Relaxed crystal structures

Ga3AlP4 (I-42m), relaxed in r2SCAN+rVV10:
{"group": "I-42m", "cell": {"a": 5.445, "c": 10.892}, "sites": [["Ga", "2a", 0, 0, 0], ["Ga", "4d", 0, 0.5, 0.25], ["Al", "2b", 0, 0, 0.5], ["P", "8i", 0.2503, 0.2503, 0.375]]}

Ga2AlTe3 (C2/m), relaxed in r2SCAN+rVV10:
{"group": "C2/m", "cell": {"a": 17.776, "b": 4.091, "c": 10.638, "beta": 106.62}, "sites": [["Ga", "4i", 0.0625, 0, 0.0847], ["Ga", "4i", 0.3576, 0, 0.5861], ["Al", "4i", 0.2568, 0, 0.7044], ["Te", "4i", 0.0433, 0, 0.3246], ["Te", "4i", 0.342, 0, 0.3282], ["Te", "4i", 0.3471, 0, 0.9498]]}

GaAlN2 (P3m1), relaxed in r2SCAN+rVV10:
{"group": "P3m1", "cell": {"a": 3.139, "c": 5.085}, "sites": [["Ga", "1a", 0, 0, 0], ["Al", "1b", "1/3", "2/3", 0.4979], ["N", "1a", 0, 0, 0.3851], ["N", "1b", "1/3", "2/3", 0.8698]]}

GaAlN2 (Pna21), relaxed in r2SCAN+rVV10:
{"group": "Pna2_1", "cell": {"a": 5.436, "b": 6.272, "c": 5.084}, "sites": [["Ga", "4a", 0.0847, 0.1248, 0], ["Al", "4a", 0.0822, 0.6251, -0.0004], ["N", "4a", 0.0883, 0.1305, 0.3848], ["N", "4a", 0.0783, 0.6196, 0.3715]]}

Ga7AlN8 (P3m1), relaxed in r2SCAN+rVV10:
{"group": "P3m1", "cell": {"a": 6.333, "c": 5.152}, "sites": [["Al", "1a", 0, 0, 0], ["Ga", "3d", 0.4997, 0.5003, 0.0005], ["Ga", "1c", "2/3", "1/3", 0.5008], ["Ga", "3d", 0.1658, 0.8342, 0.5009], ["N", "1a", 0, 0, 0.3674], ["N", "3d", 0.4997, 0.5003, 0.3786], ["N", "1c", "2/3", "1/3", 0.878], ["N", "3d", 0.163, 0.837, 0.8801]]}

GaAlN2 (P3m1), relaxed in r2SCANh:
{"group": "P3m1", "cell": {"a": 3.137, "c": 5.078}, "sites": [["Ga", "1a", 0, 0, 0], ["Al", "1b", "1/3", "2/3", 0.4983], ["N", "1a", 0, 0, 0.3853], ["N", "1b", "1/3", "2/3", 0.8703]]}
